Relaxed structures from a DFT study of an adatom of Au on free-standing monolayer 2H-MoTe2

They can include metastable forms and reference structures, such as a clean host or a free molecule. Learned potentials proposed many of the starting structures, and made any amorphous part.

A slab (AuMo36Te72, charge +2, net moment 1 μB), relaxed in r2SCAN+rVV10:
109
Lattice="21.2375 0 0 -10.6187 18.3922 0 0 0 20" pbc="T T F"
Te 7.087 2.047 7.271
Te 10.62 2.046 7.265
Te 14.155 2.046 7.265
Te 17.687 2.047 7.271
Te -0.019 2.055 7.298
Te 3.556 2.055 7.299
Te -1.778 5.117 7.271
Te 1.769 5.109 7.271
Te 5.315 5.117 7.27
Te 8.85 5.112 7.272
Te 12.387 5.109 7.264
Te 15.924 5.111 7.272
Te -3.543 8.177 7.265
Te -0.005 8.169 7.277
Te 3.541 8.169 7.278
Te 7.08 8.177 7.265
Te 10.616 8.176 7.263
Te 14.158 8.176 7.263
Te -5.311 11.238 7.264
Te -1.77 11.241 7.271
Te 1.769 11.238 7.269
Te 5.307 11.241 7.271
Te 8.847 11.238 7.264
Te 12.387 11.238 7.272
Te -7.078 14.297 7.269
Te -3.548 14.306 7.278
Te -0.004 14.307 7.268
Te 3.541 14.308 7.268
Te 7.085 14.306 7.278
Te 10.615 14.296 7.27
Te -8.85 17.351 7.299
Te -5.311 17.372 7.27
Te -1.775 17.378 7.277
Te 1.769 17.37 7.271
Te 5.312 17.377 7.278
Te 8.848 17.372 7.27
Mo 7.064 0.003 9.077
Mo 10.622 0.009 9.068
Mo 14.153 0.01 9.069
Mo 17.71 0.004 9.077
Mo 1.768 3.082 9.079
Mo 5.35 3.092 9.079
Mo 8.856 3.064 9.07
Mo 12.387 3.065 9.065
Mo 15.919 3.064 9.07
Mo 19.424 3.091 9.079
Mo -3.543 6.14 9.07
Mo 0.003 6.119 9.077
Mo 3.535 6.118 9.077
Mo 7.079 6.14 9.07
Mo 10.624 6.136 9.064
Mo 14.15 6.136 9.064
Mo -5.309 9.198 9.065
Mo -1.78 9.197 9.068
Mo 1.768 9.194 9.069
Mo 5.318 9.197 9.068
Mo 8.847 9.198 9.065
Mo 12.387 9.189 9.063
Mo -7.074 12.258 9.069
Mo -3.546 12.254 9.068
Mo 0.002 12.264 9.067
Mo 3.535 12.265 9.067
Mo 7.083 12.254 9.068
Mo 10.611 12.257 9.069
Mo -5.321 15.338 9.076
Mo -1.773 15.33 9.069
Mo 1.768 15.323 9.067
Mo 5.31 15.329 9.069
Mo 8.857 15.339 9.077
Mo 12.388 15.278 9.079
Mo -7.066 18.386 9.079
Mo 10.603 18.386 9.079
Te -0.01 2.05 10.844
Te 3.547 2.05 10.843
Te -8.85 17.361 10.841
Te 7.104 2.046 10.876
Te 10.625 2.047 10.87
Te 14.149 2.047 10.869
Te 17.671 2.046 10.877
Te -1.785 5.132 10.876
Te 1.769 5.118 10.886
Te 5.322 5.132 10.877
Te 8.856 5.115 10.861
Te 12.387 5.11 10.863
Te 15.918 5.115 10.862
Te -3.546 8.181 10.869
Te -0.006 8.177 10.865
Te 3.542 8.177 10.864
Te 7.084 8.181 10.869
Te 10.617 8.175 10.863
Te 14.157 8.176 10.863
Te -5.309 11.233 10.869
Te -1.769 11.242 10.865
Te 1.769 11.24 10.866
Te 5.306 11.242 10.865
Te 8.846 11.233 10.869
Te 12.387 11.231 10.861
Te -7.069 14.283 10.877
Te -3.542 14.302 10.863
Te -0.002 14.306 10.866
Te 3.539 14.307 10.866
Te 7.079 14.302 10.864
Te 10.606 14.283 10.876
Te -5.304 17.367 10.886
Te -1.768 17.374 10.864
Te 1.769 17.369 10.865
Te 5.304 17.374 10.864
Te 8.841 17.368 10.886
Au 1.769 1.018 12.737

A slab (AuMo36Te72, charge +1), relaxed in r2SCAN+rVV10:
109
Lattice="21.2375 0 0 -10.6187 18.3922 0 0 0 20" pbc="T T F"
Te 7.088 2.048 7.277
Te 10.622 2.044 7.268
Te 14.155 2.043 7.269
Te 17.688 2.047 7.278
Te -0.014 2.052 7.307
Te 3.555 2.055 7.306
Te -1.778 5.116 7.277
Te 1.768 5.107 7.283
Te 5.317 5.116 7.276
Te 8.849 5.11 7.272
Te 12.388 5.109 7.265
Te 15.927 5.109 7.272
Te -3.542 8.177 7.27
Te -0.001 8.167 7.283
Te 3.541 8.167 7.283
Te 7.081 8.178 7.269
Te 10.619 8.175 7.265
Te 14.157 8.174 7.265
Te -5.308 11.236 7.27
Te -1.771 11.239 7.276
Te 1.77 11.237 7.276
Te 5.31 11.24 7.277
Te 8.847 11.238 7.27
Te 12.388 11.239 7.275
Te -7.078 14.294 7.278
Te -3.547 14.307 7.284
Te -0.002 14.307 7.276
Te 3.542 14.306 7.277
Te 7.087 14.308 7.287
Te 10.617 14.294 7.279
Te -8.85 17.351 7.311
Te -5.31 17.371 7.281
Te -1.774 17.376 7.282
Te 1.77 17.371 7.276
Te 5.314 17.375 7.284
Te 8.849 17.371 7.284
Mo 7.069 0.006 9.082
Mo 10.62 0.007 9.071
Mo 14.158 0.006 9.072
Mo 17.708 0.004 9.084
Mo 1.77 3.079 9.09
Mo 5.348 3.09 9.083
Mo 8.859 3.065 9.07
Mo 12.389 3.068 9.065
Mo 15.917 3.065 9.071
Mo 19.429 3.088 9.084
Mo -3.544 6.14 9.071
Mo 0 6.119 9.082
Mo 3.539 6.118 9.083
Mo 7.083 6.141 9.071
Mo 10.621 6.133 9.062
Mo 14.155 6.133 9.062
Mo -1.775 9.194 9.072
Mo 1.769 9.193 9.074
Mo 5.315 9.194 9.072
Mo 8.851 9.196 9.065
Mo 12.388 9.192 9.063
Mo 15.925 9.194 9.065
Mo -7.072 12.253 9.072
Mo -3.545 12.256 9.072
Mo -0.001 12.261 9.071
Mo 3.54 12.261 9.072
Mo 7.084 12.257 9.073
Mo 10.611 12.253 9.073
Mo -5.322 15.334 9.083
Mo -1.772 15.329 9.074
Mo 1.769 15.328 9.071
Mo 5.31 15.329 9.075
Mo 8.861 15.335 9.086
Mo 12.388 15.276 9.086
Mo -7.065 18.387 9.087
Mo 10.604 18.386 9.09
Te -8.848 17.356 10.846
Te 7.108 2.049 10.877
Te 10.628 2.047 10.868
Te 14.149 2.047 10.869
Te 17.67 2.049 10.878
Te -0.012 2.051 10.851
Te 3.554 2.053 10.851
Te -1.788 5.131 10.878
Te 1.769 5.12 10.89
Te 5.327 5.132 10.879
Te 8.858 5.115 10.861
Te 12.388 5.112 10.859
Te 15.918 5.115 10.862
Te -3.547 8.181 10.868
Te -0.004 8.177 10.868
Te 3.543 8.176 10.868
Te 7.087 8.181 10.868
Te 10.621 8.173 10.86
Te 14.155 8.172 10.86
Te -5.307 11.228 10.869
Te -1.77 11.239 10.867
Te 1.769 11.24 10.867
Te 5.309 11.239 10.867
Te 8.846 11.229 10.87
Te 12.388 11.228 10.863
Te -7.068 14.276 10.881
Te -3.54 14.301 10.868
Te 0 14.305 10.867
Te 3.538 14.305 10.868
Te 7.079 14.3 10.869
Te 10.608 14.276 10.882
Te -5.3 17.367 10.889
Te -1.766 17.374 10.868
Te 1.769 17.371 10.867
Te 5.304 17.373 10.87
Te 8.838 17.366 10.893
Au 1.779 0.994 12.735

A slab (AuMo36Te72, charge +1), relaxed in r2SCAN+rVV10:
109
Lattice="21.2375 0 0 -10.6187 18.3922 0 0 0 20" pbc="T T F"
Te 3.544 2.046 7.119
Te 7.083 2.047 7.095
Te 10.617 2.047 7.095
Te 14.156 2.046 7.12
Te 0.016 2.069 7.074
Te 17.684 2.068 7.075
Te -1.77 5.102 7.123
Te 1.778 5.119 7.094
Te 5.314 5.111 7.096
Te 8.85 5.11 7.105
Te 12.386 5.11 7.096
Te 15.922 5.118 7.095
Te -3.539 8.174 7.098
Te 0 8.174 7.098
Te 3.541 8.174 7.107
Te 7.081 8.172 7.096
Te 10.618 8.171 7.096
Te 14.158 8.174 7.107
Te -5.309 11.239 7.097
Te -1.769 11.239 7.107
Te 1.77 11.239 7.097
Te 5.305 11.229 7.093
Te 8.849 11.237 7.119
Te 12.394 11.229 7.093
Te -7.084 14.309 7.12
Te -3.539 14.305 7.096
Te 0.001 14.305 7.096
Te 3.547 14.309 7.12
Te 7.066 14.281 7.073
Te 10.633 14.28 7.073
Te -8.819 17.372 7.073
Te -5.296 17.372 7.093
Te -1.768 17.372 7.105
Te 1.76 17.372 7.093
Te 5.283 17.372 7.074
Te 8.85 17.371 7.184
Mo 7.077 0.008 8.896
Mo 10.624 0.008 8.896
Mo 0.113 0.065 8.89
Mo 17.589 0.064 8.891
Mo 19.469 3.024 8.898
Mo 1.755 3.086 8.899
Mo 5.324 3.074 8.897
Mo 8.85 3.06 8.896
Mo 12.376 3.074 8.898
Mo 15.945 3.085 8.9
Mo 0.017 6.135 8.898
Mo 3.545 6.125 8.897
Mo 7.075 6.135 8.896
Mo 10.625 6.134 8.896
Mo 14.155 6.124 8.898
Mo 17.681 6.134 8.899
Mo -5.304 9.199 8.897
Mo -1.769 9.188 8.897
Mo 1.765 9.2 8.897
Mo 5.318 9.196 8.897
Mo 8.85 9.181 8.897
Mo 12.381 9.196 8.897
Mo 3.545 12.246 8.896
Mo 14.154 12.245 8.897
Mo -3.547 12.266 8.896
Mo 0.008 12.266 8.896
Mo 7.054 12.266 8.898
Mo 10.645 12.266 8.898
Mo 8.85 15.199 8.889
Mo -5.297 15.34 8.896
Mo -1.769 15.321 8.895
Mo 1.759 15.34 8.896
Mo 5.346 15.348 8.897
Mo 12.354 15.348 8.896
Mo -7.068 18.369 8.898
Mo 3.532 18.368 8.899
Te 8.852 17.37 10.421
Te 3.547 2.047 10.676
Te 7.084 2.046 10.697
Te 10.616 2.046 10.697
Te 14.153 2.047 10.677
Te 0.018 2.069 10.713
Te 17.683 2.068 10.714
Te -1.769 5.103 10.675
Te 1.779 5.122 10.702
Te 5.315 5.111 10.697
Te 8.85 5.11 10.687
Te 12.385 5.111 10.697
Te 15.92 5.121 10.702
Te -3.539 8.176 10.697
Te 0.001 8.176 10.696
Te 3.541 8.175 10.687
Te 7.08 8.171 10.697
Te 10.619 8.171 10.697
Te 14.158 8.174 10.687
Te -5.308 11.24 10.696
Te -1.769 11.24 10.685
Te 1.769 11.24 10.695
Te 5.303 11.227 10.701
Te 8.849 11.234 10.676
Te 12.396 11.227 10.701
Te -7.083 14.308 10.673
Te -3.538 14.305 10.695
Te 0 14.305 10.695
Te 3.545 14.308 10.673
Te 7.067 14.28 10.712
Te 10.633 14.28 10.712
Te -8.818 17.373 10.712
Te -5.293 17.371 10.7
Te -1.769 17.372 10.685
Te 1.756 17.371 10.701
Te 5.281 17.371 10.713
Au 8.868 17.37 12.927

A slab (AuMo36Te72, net moment 1 μB), relaxed in r2SCAN+rVV10:
109
Lattice="21.2375 0 0 -10.6187 18.3922 0 0 0 20" pbc="T T F"
Te 0.001 2.033 7.222
Te 7.079 2.043 7.204
Te 10.62 2.043 7.201
Te 14.16 2.044 7.205
Te 3.541 2.052 7.202
Te 17.698 2.052 7.202
Te -1.768 5.104 7.217
Te 1.767 5.104 7.215
Te 5.308 5.112 7.203
Te 8.848 5.11 7.201
Te 12.39 5.11 7.201
Te 15.93 5.113 7.205
Te -3.538 8.175 7.211
Te -0.001 8.172 7.213
Te 3.537 8.174 7.21
Te 7.075 8.173 7.202
Te 10.619 8.175 7.202
Te 14.163 8.174 7.205
Te -5.311 11.243 7.215
Te -1.771 11.239 7.213
Te 1.769 11.239 7.211
Te 5.311 11.243 7.212
Te 8.842 11.235 7.199
Te 12.396 11.236 7.201
Te -7.087 14.31 7.223
Te -3.544 14.305 7.216
Te 0 14.303 7.21
Te 3.544 14.306 7.213
Te 7.088 14.31 7.219
Te 10.621 14.306 7.229
Te -8.848 17.37 7.233
Te -5.3 17.367 7.201
Te -1.766 17.368 7.204
Te 1.767 17.368 7.202
Te 5.303 17.367 7.2
Te 8.851 17.371 7.233
Mo 0.002 0 9.033
Mo 3.568 0.014 8.991
Mo 10.62 0.001 8.998
Mo 17.672 0.015 8.991
Mo 1.769 3.06 9.012
Mo 5.311 3.072 8.998
Mo 8.851 3.066 8.995
Mo 12.388 3.067 8.996
Mo 15.929 3.072 8.999
Mo 19.469 3.058 9.012
Mo -3.542 6.131 9.005
Mo 0.001 6.13 9.009
Mo 3.541 6.129 9.003
Mo 7.079 6.131 8.997
Mo 10.619 6.13 8.995
Mo 14.158 6.131 8.999
Mo -5.31 9.195 9.005
Mo -1.77 9.196 9.007
Mo 1.769 9.196 9.006
Mo 5.31 9.195 9.001
Mo 8.844 9.192 8.996
Mo 12.393 9.193 8.997
Mo 10.619 12.233 8.989
Mo -3.539 12.261 9.009
Mo 0 12.261 9.006
Mo 3.539 12.261 9.005
Mo 7.082 12.264 9.007
Mo 14.154 12.264 9.011
Mo -8.849 15.326 9.032
Mo -5.313 15.33 9.012
Mo -1.768 15.329 9.004
Mo 1.769 15.33 9.002
Mo 5.315 15.33 9.008
Mo 8.85 15.325 9.029
Mo -3.533 18.39 8.998
Mo 3.535 18.389 8.997
Te 0.001 2.049 10.819
Te 3.552 2.05 10.798
Te 7.083 2.046 10.789
Te 10.619 2.046 10.791
Te 14.156 2.045 10.789
Te 17.688 2.048 10.8
Te -1.772 5.108 10.801
Te 1.773 5.109 10.801
Te 5.313 5.111 10.796
Te 8.85 5.109 10.79
Te 12.387 5.109 10.792
Te 15.924 5.11 10.797
Te -3.541 8.174 10.8
Te 0 8.174 10.803
Te 3.541 8.174 10.797
Te 7.079 8.171 10.794
Te 10.618 8.172 10.789
Te 14.157 8.171 10.796
Te -5.31 11.238 10.801
Te -1.769 11.239 10.802
Te 1.77 11.239 10.801
Te 5.31 11.237 10.798
Te 8.848 11.228 10.796
Te 12.388 11.228 10.798
Te -7.073 14.302 10.818
Te -3.537 14.307 10.801
Te 0.001 14.306 10.798
Te 3.539 14.307 10.797
Te 7.074 14.301 10.814
Te 10.619 14.287 10.813
Te -8.831 17.379 10.813
Te -5.297 17.377 10.8
Te -1.765 17.373 10.796
Te 1.767 17.373 10.796
Te 5.299 17.376 10.798
Te 8.835 17.377 10.812
Au 10.626 16.344 12.801

A slab (AuMo36Te72, net moment 1 μB), relaxed in r2SCAN+rVV10:
109
Lattice="21.2375 0 0 -10.6187 18.3922 0 0 0 20" pbc="T T F"
Te 0 2.048 7.223
Te 3.544 2.047 7.208
Te 7.082 2.044 7.208
Te 10.62 2.045 7.207
Te 14.158 2.045 7.21
Te 17.694 2.046 7.21
Te -1.775 5.109 7.21
Te 1.771 5.107 7.211
Te 5.31 5.11 7.208
Te 8.849 5.111 7.207
Te 12.388 5.111 7.208
Te 15.926 5.111 7.211
Te -3.541 8.175 7.208
Te -0.001 8.17 7.211
Te 3.539 8.174 7.207
Te 7.079 8.176 7.206
Te 10.618 8.175 7.206
Te 14.157 8.175 7.209
Te -5.308 11.238 7.206
Te -1.77 11.237 7.207
Te 1.769 11.238 7.206
Te 5.308 11.24 7.205
Te 8.848 11.24 7.207
Te 12.389 11.24 7.209
Te -7.077 14.302 7.207
Te -3.54 14.305 7.209
Te 0.001 14.304 7.206
Te 3.542 14.307 7.208
Te 7.082 14.306 7.21
Te 10.619 14.302 7.206
Te -8.842 17.368 7.224
Te -5.304 17.373 7.207
Te -1.765 17.37 7.205
Te 1.771 17.371 7.206
Te 5.31 17.374 7.209
Te 8.849 17.371 7.221
Mo 0 0.001 9.008
Mo 3.558 0.01 9.006
Mo 7.087 -0.001 9.001
Mo 10.621 0 9.001
Mo 14.156 -0.001 9.003
Mo 17.69 0.006 9.007
Mo 1.783 3.07 9.008
Mo 5.313 3.067 9.003
Mo 8.851 3.067 9.001
Mo 12.388 3.067 9.003
Mo 15.925 3.067 9.006
Mo 19.454 3.073 9.008
Mo -3.542 6.135 9.005
Mo -0.001 6.126 9.006
Mo 3.541 6.133 9.003
Mo 7.08 6.133 9.001
Mo 10.618 6.133 9.002
Mo 14.156 6.132 9.004
Mo -5.31 9.197 9.003
Mo -1.771 9.195 9.003
Mo 1.77 9.195 9.002
Mo 5.309 9.197 9
Mo 8.848 9.197 9.001
Mo 12.386 9.196 9.002
Mo -7.074 12.259 9.002
Mo -3.539 12.259 9.002
Mo 0 12.261 9.001
Mo 3.539 12.261 9
Mo 7.076 12.26 9.002
Mo 10.617 12.261 9.003
Mo -5.311 15.329 9.004
Mo -1.767 15.328 9.001
Mo 1.769 15.328 9.001
Mo 5.312 15.329 9.004
Mo 8.853 15.317 9.008
Mo 12.39 15.307 9.005
Te 7.084 2.044 10.796
Te 10.619 2.044 10.796
Te 14.155 2.044 10.798
Te 17.688 2.049 10.806
Te 0 2.06 10.803
Te 3.552 2.05 10.806
Te -1.776 5.117 10.803
Te 1.774 5.116 10.802
Te 5.312 5.112 10.797
Te 8.849 5.11 10.796
Te 12.386 5.111 10.797
Te 15.924 5.112 10.799
Te -3.541 8.177 10.799
Te 0 8.174 10.797
Te 3.541 8.177 10.797
Te 7.079 8.176 10.795
Te 10.617 8.175 10.797
Te 14.156 8.176 10.797
Te -5.307 11.238 10.798
Te -1.769 11.239 10.796
Te 1.77 11.239 10.796
Te 5.307 11.239 10.796
Te 8.847 11.238 10.796
Te 12.389 11.238 10.795
Te -7.071 14.296 10.801
Te -3.537 14.305 10.794
Te 0.001 14.304 10.795
Te 3.539 14.305 10.795
Te 7.076 14.3 10.799
Te 10.62 14.294 10.806
Te -8.829 17.359 10.794
Te -5.295 17.37 10.8
Te -1.764 17.37 10.797
Te 1.769 17.37 10.797
Te 5.303 17.37 10.801
Te 8.839 17.365 10.807
Au -10.521 18.389 12.795

A slab (AuMo36Te72, charge +1), relaxed in HSE06:
109
Lattice="21.0747 0 0 -10.5374 18.2512 0 0 0 20" pbc="T T F"
Te 7.034 2.033 7.249
Te 10.541 2.029 7.242
Te 14.047 2.029 7.242
Te 17.554 2.033 7.249
Te -1.765 5.075 7.249
Te 1.756 5.072 7.247
Te 5.278 5.075 7.249
Te 8.783 5.071 7.247
Te 12.294 5.071 7.24
Te 15.805 5.071 7.246
Te -3.515 8.114 7.242
Te 7.028 8.114 7.242
Te 10.538 8.111 7.24
Te 14.049 8.111 7.241
Te -5.268 11.15 7.242
Te -1.757 11.153 7.246
Te 1.757 11.152 7.246
Te 5.27 11.153 7.246
Te 8.781 11.15 7.243
Te 12.294 11.152 7.247
Te -7.025 14.185 7.25
Te -0.001 14.196 7.245
Te 3.514 14.196 7.246
Te 10.538 14.185 7.25
Te -5.266 17.236 7.246
Te 1.757 17.238 7.246
Te 8.779 17.236 7.247
Te -0.017 2.037 7.268
Te 3.53 2.038 7.271
Te -0.002 8.107 7.251
Te 3.515 8.107 7.252
Te -3.518 14.196 7.251
Te 7.031 14.196 7.252
Te -8.781 17.217 7.271
Te -1.759 17.241 7.251
Te 5.272 17.241 7.251
Mo 7.016 0.004 9.042
Mo 10.539 0.005 9.034
Mo 14.049 0.005 9.035
Mo 17.571 0.004 9.042
Mo 8.791 3.04 9.036
Mo 12.294 3.043 9.031
Mo 15.797 3.041 9.036
Mo 1.755 3.056 9.042
Mo 5.304 3.062 9.049
Mo 19.286 3.061 9.048
Mo -3.516 6.092 9.036
Mo 0.001 6.074 9.042
Mo 3.513 6.073 9.042
Mo 7.028 6.092 9.037
Mo 10.54 6.085 9.03
Mo 14.048 6.085 9.03
Mo -5.27 9.125 9.031
Mo -1.761 9.124 9.035
Mo 1.756 9.123 9.035
Mo 5.274 9.124 9.035
Mo 8.783 9.124 9.032
Mo 12.294 9.122 9.031
Mo -7.019 12.16 9.037
Mo -3.516 12.164 9.035
Mo 0 12.167 9.033
Mo 3.513 12.167 9.034
Mo 7.029 12.164 9.035
Mo 10.532 12.16 9.037
Mo -5.277 15.215 9.042
Mo -1.758 15.21 9.035
Mo 1.756 15.21 9.033
Mo 5.271 15.211 9.035
Mo 8.79 15.215 9.043
Mo 12.293 15.169 9.05
Mo -7.011 18.243 9.042
Mo 10.524 18.245 9.042
Te -0.005 2.031 10.8
Te 3.517 2.031 10.796
Te 7.052 2.029 10.833
Te 10.547 2.029 10.825
Te 14.041 2.029 10.825
Te 17.536 2.03 10.833
Te -1.77 5.091 10.832
Te 1.756 5.081 10.836
Te 5.284 5.092 10.834
Te 8.79 5.074 10.821
Te 12.294 5.071 10.819
Te 15.798 5.074 10.821
Te -3.518 8.118 10.825
Te -0.003 8.114 10.823
Te 3.515 8.114 10.822
Te 7.031 8.119 10.825
Te 10.539 8.11 10.82
Te 14.049 8.11 10.82
Te -5.265 11.145 10.826
Te 8.778 11.145 10.826
Te 12.294 11.144 10.822
Te -1.756 11.154 10.822
Te 1.756 11.154 10.822
Te 5.269 11.153 10.822
Te -7.013 14.171 10.834
Te -3.511 14.192 10.822
Te 0.001 14.195 10.822
Te 3.512 14.195 10.822
Te 7.024 14.192 10.823
Te 10.526 14.171 10.834
Te -8.781 17.233 10.797
Te -5.258 17.232 10.837
Te -1.752 17.238 10.822
Te 1.756 17.237 10.822
Te 5.265 17.238 10.823
Te 8.772 17.232 10.837
Au 1.774 1.005 12.76

A slab (AuMo36Te72, charge +1), relaxed in HSE06:
109
Lattice="21.0747 0 0 -10.5374 18.2512 0 0 0 20" pbc="T T F"
Te 0.014 2.045 7.051
Te 3.514 2.028 7.089
Te 7.028 2.03 7.058
Te 10.536 2.03 7.058
Te 14.05 2.029 7.089
Te 17.549 2.046 7.051
Te -1.755 5.059 7.091
Te 1.763 5.077 7.059
Te 5.273 5.07 7.058
Te 8.782 5.07 7.069
Te 12.292 5.071 7.058
Te 15.802 5.078 7.059
Te -3.511 8.111 7.061
Te 0.001 8.111 7.06
Te 3.514 8.111 7.071
Te 7.027 8.109 7.058
Te 10.538 8.109 7.058
Te 14.051 8.112 7.071
Te 5.266 11.145 7.059
Te 12.299 11.145 7.059
Te -5.268 11.154 7.061
Te -1.755 11.154 7.072
Te 1.758 11.154 7.061
Te 8.783 11.152 7.089
Te -7.033 14.201 7.091
Te -3.512 14.196 7.061
Te 0.002 14.196 7.061
Te 3.522 14.201 7.091
Te 7.017 14.175 7.052
Te 10.547 14.175 7.051
Te -8.759 17.24 7.051
Te -5.259 17.238 7.059
Te -1.756 17.238 7.071
Te 1.747 17.238 7.059
Te 5.247 17.24 7.051
Te 8.781 17.237 7.168
Mo 7.02 0.008 8.853
Mo 10.543 0.008 8.853
Mo 0.104 0.059 8.867
Mo 17.459 0.06 8.867
Mo 8.782 3.034 8.851
Mo 19.319 3 8.864
Mo 1.74 3.064 8.861
Mo 5.285 3.051 8.854
Mo 12.279 3.051 8.854
Mo 15.824 3.065 8.861
Mo 0.019 6.089 8.856
Mo 3.517 6.075 8.853
Mo 7.019 6.088 8.851
Mo 10.545 6.088 8.851
Mo 14.047 6.076 8.853
Mo 17.546 6.089 8.856
Mo -5.26 9.13 8.853
Mo -1.755 9.115 8.853
Mo 1.75 9.13 8.853
Mo 5.279 9.126 8.853
Mo 8.782 9.108 8.854
Mo 12.286 9.127 8.853
Mo 3.518 12.149 8.856
Mo 14.046 12.15 8.856
Mo -3.52 12.173 8.853
Mo 0.01 12.173 8.853
Mo 6.998 12.171 8.861
Mo 10.566 12.171 8.861
Mo 8.782 15.089 8.867
Mo -5.254 15.223 8.856
Mo -1.755 15.201 8.853
Mo 1.744 15.222 8.856
Mo 5.305 15.23 8.864
Mo 12.258 15.23 8.864
Mo -7.014 18.226 8.861
Mo 3.502 18.226 8.861
Te 8.781 17.237 10.423
Te 3.522 2.033 10.628
Te 7.031 2.031 10.646
Te 10.533 2.031 10.646
Te 14.042 2.034 10.628
Te -1.755 5.069 10.626
Te 5.275 5.072 10.646
Te 8.782 5.07 10.632
Te 12.29 5.073 10.646
Te -3.511 8.114 10.646
Te 0.001 8.114 10.646
Te 3.514 8.111 10.633
Te 7.026 8.106 10.646
Te 10.539 8.106 10.646
Te 14.051 8.112 10.634
Te 8.783 11.143 10.628
Te -5.265 11.153 10.646
Te -1.755 11.154 10.632
Te 1.755 11.152 10.646
Te -7.025 14.196 10.626
Te -3.509 14.194 10.647
Te -0.001 14.194 10.646
Te 3.514 14.196 10.626
Te -1.756 17.238 10.634
Te 0.019 2.059 10.672
Te 17.544 2.059 10.672
Te 1.766 5.086 10.654
Te 15.798 5.087 10.654
Te 5.26 11.137 10.654
Te 12.304 11.138 10.654
Te 7.009 14.163 10.671
Te 10.555 14.164 10.672
Te -8.745 17.238 10.672
Te -5.25 17.237 10.654
Te 1.738 17.237 10.654
Te 5.233 17.239 10.672
Au 8.791 17.234 12.949

A slab (AuMo36Te72, net moment 1 μB), relaxed in HSE06:
109
Lattice="21.0747 0 0 -10.5374 18.2512 0 0 0 20" pbc="T T F"
Te 7.021 8.11 7.149
Te 8.776 11.15 7.147
Te 5.264 17.236 7.15
Te 0.002 2.019 7.173
Te 3.514 2.034 7.155
Te 7.026 2.027 7.154
Te 10.539 2.028 7.151
Te 14.052 2.029 7.154
Te 17.564 2.035 7.155
Te -1.755 5.066 7.167
Te 1.753 5.065 7.165
Te 5.267 5.071 7.153
Te 8.781 5.07 7.15
Te 12.296 5.071 7.152
Te 15.808 5.074 7.157
Te -3.511 8.112 7.163
Te -0.002 8.109 7.163
Te 3.508 8.111 7.158
Te 10.538 8.112 7.151
Te 14.054 8.111 7.156
Te -5.269 11.156 7.166
Te -1.758 11.152 7.164
Te 1.754 11.152 7.159
Te 5.268 11.156 7.157
Te 12.301 11.151 7.153
Te -7.03 14.2 7.173
Te -3.516 14.195 7.166
Te -0.001 14.193 7.159
Te 3.514 14.196 7.158
Te 7.033 14.201 7.164
Te 10.54 14.198 7.178
Te -8.779 17.237 7.183
Te -5.261 17.235 7.155
Te -1.753 17.235 7.154
Te 1.754 17.236 7.152
Te 8.785 17.238 7.179
Mo 3.536 0.012 8.939
Mo 7.032 -0.001 8.943
Mo 10.539 0.001 8.94
Mo 17.543 0.011 8.935
Mo 5.271 3.047 8.942
Mo 8.784 3.043 8.938
Mo 12.293 3.043 8.939
Mo 15.807 3.047 8.943
Mo -3.513 6.084 8.95
Mo 3.514 6.083 8.945
Mo 7.025 6.084 8.938
Mo 10.538 6.083 8.938
Mo 14.05 6.084 8.943
Mo -5.269 9.125 8.949
Mo 1.755 9.125 8.947
Mo 5.268 9.124 8.941
Mo 8.776 9.122 8.936
Mo 12.296 9.123 8.94
Mo 10.536 12.144 8.933
Mo 0 12.167 8.948
Mo 3.511 12.167 8.944
Mo 7.027 12.169 8.944
Mo -1.754 15.211 8.947
Mo 1.755 15.211 8.943
Mo 5.272 15.211 8.946
Mo 3.508 18.249 8.939
Mo 0.002 -0.001 8.974
Mo -1.754 3.037 8.955
Mo 1.757 3.037 8.955
Mo 0 6.083 8.952
Mo -1.756 9.125 8.951
Mo -7.027 12.17 8.954
Mo -3.512 12.167 8.953
Mo -8.78 15.209 8.973
Mo -5.271 15.212 8.955
Mo 8.782 15.208 8.968
Te 3.524 2.035 10.736
Te 7.03 2.031 10.726
Te 10.539 2.03 10.727
Te 14.048 2.028 10.725
Te 17.554 2.031 10.735
Te -1.758 5.069 10.738
Te 1.76 5.07 10.737
Te 5.273 5.072 10.73
Te 8.782 5.07 10.725
Te 12.291 5.07 10.727
Te 15.802 5.071 10.734
Te -3.513 8.111 10.737
Te 0.001 8.112 10.738
Te 3.514 8.112 10.731
Te 7.024 8.109 10.727
Te 10.535 8.11 10.723
Te 14.047 8.109 10.733
Te 8.778 11.143 10.728
Te 12.292 11.143 10.733
Te -5.269 11.151 10.738
Te -1.754 11.154 10.739
Te 1.757 11.154 10.734
Te 5.269 11.152 10.729
Te -3.509 14.197 10.737
Te 0.002 14.197 10.733
Te 3.511 14.197 10.73
Te 7.017 14.19 10.742
Te 10.536 14.182 10.746
Te -8.768 17.243 10.75
Te -5.256 17.243 10.737
Te -1.751 17.24 10.732
Te 1.755 17.239 10.729
Te 5.259 17.24 10.731
Te 8.771 17.24 10.747
Te 0.002 2.034 10.751
Te -7.017 14.191 10.751
Au 10.549 16.228 12.853
